Relaxed crystal structures

Mg3HgSe3S (R3m), relaxed in r2SCAN+rVV10:
{"group": "R3m", "cell": {"a": 8.359, "c": 10.234}, "sites": [["Hg", "3a", 0, 0, 0], ["Mg", "9b", 0.1611, 0.8389, 0.3306], ["S", "3a", 0, 0, 0.2552], ["Se", "9b", 0.8273, 0.1727, 0.914]]}

Mg4Se3S (Pm-3m), relaxed in r2SCAN+rVV10:
{"group": "Pm-3m", "cell": {"a": 5.393}, "sites": [["S", "1a", 0, 0, 0], ["Se", "3c", 0, 0.5, 0.5], ["Mg", "1b", 0.5, 0.5, 0.5], ["Mg", "3d", 0.5, 0, 0]]}

Ca4Se3S (Pm-3m), relaxed in r2SCAN+rVV10:
{"group": "Pm-3m", "cell": {"a": 5.852}, "sites": [["S", "1a", 0, 0, 0], ["Se", "3c", 0, 0.5, 0.5], ["Ca", "1b", 0.5, 0.5, 0.5], ["Ca", "3d", 0.5, 0, 0]]}

Ca3PbSe3S (Pm-3m), relaxed in r2SCAN+rVV10:
{"group": "Pm-3m", "cell": {"a": 5.93}, "sites": [["S", "1a", 0, 0, 0], ["Se", "3c", 0, 0.5, 0.5], ["Pb", "1b", 0.5, 0.5, 0.5], ["Ca", "3d", 0.5, 0, 0]]}

Ca7PbSe6S2 (P4/mmm), relaxed in r2SCAN+rVV10:
{"group": "P4/mmm", "cell": {"a": 5.885, "c": 11.789}, "sites": [["Pb", "1a", 0, 0, 0], ["Ca", "1b", 0, 0, 0.5], ["Ca", "1c", 0.5, 0.5, 0], ["Ca", "1d", 0.5, 0.5, 0.5], ["Ca", "4i", 0, 0.5, 0.2453], ["S", "2f", 0, 0.5, 0], ["Se", "2e", 0, 0.5, 0.5], ["Se", "2g", 0, 0, 0.2543], ["Se", "2h", 0.5, 0.5, 0.2474]]}

Sr3GeSe3S (R3m), relaxed in r2SCAN+rVV10:
{"group": "R3m", "cell": {"a": 8.676, "c": 10.569}, "sites": [["S", "3a", 0, 0, 0], ["Sr", "9b", 0.8342, 0.1658, 0.1691], ["Se", "9b", 0.1492, 0.8508, 0.3526], ["Ge", "3a", 0, 0, 0.473]]}

Ca3GeSe2S2 (Cm), relaxed in r2SCAN+rVV10:
{"group": "Cm", "cell": {"a": 8.241, "b": 8.193, "c": 5.756, "beta": 90.01}, "sites": [["Se", "2a", 0, 0, 0], ["Ca", "4b", 0.253, 0.2478, 0.0023], ["Ca", "2a", 0.003, 0, 0.5005], ["Ge", "2a", 0.4648, 0, 0.4863], ["S", "4b", 0.2716, 0.2253, 0.5004], ["Se", "2a", 0.5026, 0, 0.0298]]}

Ca3GeSe2S2 (Cmc21), relaxed in r2SCAN+rVV10:
{"group": "Cmc2_1", "cell": {"a": 8.192, "b": 8.236, "c": 11.519}, "sites": [["Se", "4a", 0, 0.0002, 0], ["Ca", "8b", 0.2494, 0.2508, 0.001], ["Ca", "4a", 0, 0.0035, 0.2502], ["Ge", "4a", 0, 0.4662, 0.2426], ["S", "8b", 0.2253, 0.2722, 0.2502], ["Se", "4a", 0, 0.4995, 0.0147]]}

SrCa2GeSe2S2 (Cm), relaxed in r2SCAN+rVV10:
{"group": "Cm", "cell": {"a": 8.277, "b": 8.394, "c": 5.895, "beta": 89.73}, "sites": [["S", "2a", 0, 0, 0], ["Ca", "4b", 0.2537, 0.2472, 0.0029], ["Sr", "2a", -0.0006, 0, 0.5008], ["Ge", "2a", 0.482, 0, 0.4556], ["Se", "4b", 0.2734, 0.227, 0.4986], ["S", "2a", 0.5017, 0, 0.0439]]}

SrCa5Ge2Se4S4 (Cm), relaxed in r2SCAN+rVV10:
{"group": "Cm", "cell": {"a": 8.282, "b": 8.265, "c": 11.672, "beta": 89.98}, "sites": [["Se", "2a", 0, 0, 0.993], ["Se", "2a", 0.0005, 0, 0.5059], ["Ca", "4b", 0.2509, 0.2486, -0.0018], ["Ca", "4b", 0.7509, 0.2507, 0.5033], ["Sr", "2a", -0.0031, 0, 0.2497], ["Ca", "2a", 0.9955, 0, 0.7497], ["Ge", "2a", 0.4669, 0, 0.2393], ["Ge", "2a", 0.5349, 0, 0.7392], ["S", "4b", 0.274, 0.2214, 0.2492], ["S", "4b", 0.727, 0.2243, 0.7494], ["Se", "2a", 0.4999, 0, 0.0157], ["Se", "2a", 0.5038, 0, 0.5154]]}

Ca3GeSe2S2 (Cc), relaxed in r2SCAN+rVV10:
{"group": "Cc", "cell": {"a": 8.179, "b": 8.165, "c": 11.612, "beta": 90.19}, "sites": [["Ge", "4a", 0.0085, 0.4777, 0.233], ["Se", "4a", 0.7646, 0.2676, 0.2521], ["S", "4a", 0.2272, 0.274, 0.251], ["S", "4a", 0.0022, 0.4965, 0.0238], ["Se", "4a", 0.0005, -0.0008, 0.0017], ["Ca", "4a", 0.2506, 0.2491, 0.0087], ["Ca", "4a", 0.7512, 0.2498, -0.0021], ["Ca", "4a", -0.0015, 0.0039, 0.252]]}

Ca3GeSe2S2 (Cc), relaxed in r2SCAN:
{"group": "Cc", "cell": {"a": 8.218, "b": 8.212, "c": 11.674, "beta": 90.21}, "sites": [["Ge", "4a", 0.0085, 0.476, 0.2322], ["Se", "4a", 0.7661, 0.2682, 0.2517], ["S", "4a", 0.2269, 0.2743, 0.2507], ["S", "4a", 0.0026, 0.4954, 0.0243], ["Se", "4a", 0.001, -0.0013, 0.0014], ["Ca", "4a", 0.2511, 0.2487, 0.0087], ["Ca", "4a", 0.7516, 0.2493, -0.0022], ["Ca", "4a", -0.0009, 0.0041, 0.2518]]}

Ca3GeSe2S2 (P21), relaxed in r2SCAN+rVV10:
{"group": "P2_1", "cell": {"a": 8.181, "b": 8.189, "c": 5.803, "beta": 90.32}, "sites": [["Ge", "2a", 0.7556, 0.473, 0.4687], ["Se", "2a", 0.5169, 0.2673, 0.4984], ["S", "2a", 0.9781, 0.2718, 0.4965], ["S", "2a", 0.7518, 0.4988, 0.0483], ["Se", "2a", 0.7517, -0.0004, 0], ["Ca", "2a", -0.0012, 0.2515, 0.0008], ["Ca", "2a", 0.5007, 0.2508, 0.0005], ["Ca", "2a", 0.7601, 0.003, 0.4999]]}

Ca3GeSe2S2 (R-3m), relaxed in r2SCAN+rVV10:
{"group": "R-3m", "cell": {"a": 4.043, "c": 39.846}, "sites": [["Ca", "3a", 0, 0, 0], ["Ca", "6c", 0, 0, 0.2517], ["Ge", "3b", 0, 0, 0.5], ["Se", "6c", 0, 0, 0.126], ["S", "6c", 0, 0, 0.3742]]}

Ca3GeSe2S2 (Pmn21), relaxed in r2SCAN+rVV10:
{"group": "Pmn2_1", "cell": {"a": 4.029, "b": 22.992, "c": 4.075}, "sites": [["Ge", "2a", 0, 0.0607, 0.06], ["Se", "2a", 0, 0.9395, -0.0148], ["Se", "2a", 0, 0.1879, 0.035], ["Ca", "2a", 0, 0.8096, 0.0338], ["Ca", "2a", 0, 0.3163, 0.0377], ["S", "2a", 0, 0.6849, 0.0377], ["S", "2a", 0, 0.4387, 0.0377], ["Ca", "2a", 0, 0.5617, 0.0376]]}

Ca3GeSe2S2 (Cm), relaxed in r2SCAN+rVV10:
{"group": "Cm", "cell": {"a": 8.14, "b": 8.143, "c": 5.811, "beta": 89.77}, "sites": [["S", "2a", 0, 0, 0], ["Ca", "4b", 0.2505, 0.2499, 0.0024], ["Ca", "2a", 0.0027, 0, 0.501], ["Ge", "2a", 0.4808, 0, 0.4586], ["Se", "4b", 0.2646, 0.2374, 0.4998], ["S", "2a", 0.4983, 0, 0.0421]]}
